Relaxed structures: P63/mmc Nd(0001) on P63/mmc Pm(0001)

1 cell of Nd(0001) on 1 of Pm(0001), with [2-1-10] along [11-20]; the film is strained by −0.8% and −0.8% in the plane and +1.0% along its normal. The learned potential PET-MAD placed the film on the substrate, for up to three pairs of terminations. DFT then relaxed up to 6 Å on each side of the interface, with the rest of the substrate held and the rest of the film rigid, and the same atoms of each slab alone.

The interface (Nd4Pm4), relaxed in r2SCAN+rVV10:
8
Lattice="3.6605 0 0 -1.8302 3.1701 0 0 0 33.6" pbc="T T F"
Pm 0.015 2.107 6.613
Pm -1.811 3.161 9.471
Pm 1.95 0.999 12.439
Pm -0.745 2.619 15.432
Nd 1.023 1.575 18.345
Nd 3.418 0.243 21.386
Nd -0.362 2.463 24.402
Nd 1.465 1.405 27.264

The slab of P63/mmc Pm(0001) alone (Pm4), relaxed in r2SCAN+rVV10:
4
Lattice="3.6605 0 0 -1.8302 3.1701 0 0 0 22.4" pbc="T T F"
Pm 0.015 2.107 6.806
Pm -1.811 3.161 9.664
Pm 1.871 1.028 12.685
Pm -1.737 3.111 15.488

The strained slab of P63/mmc Nd(0001) alone (Nd4), relaxed in r2SCAN+rVV10:
4
Lattice="3.6605 0 0 -1.8302 3.1701 0 0 0 22.4" pbc="T T F"
Nd -0.012 2.719 6.766
Nd -0.044 0.626 9.614
Nd -0.019 2.737 12.736
Nd 1.808 1.68 15.598
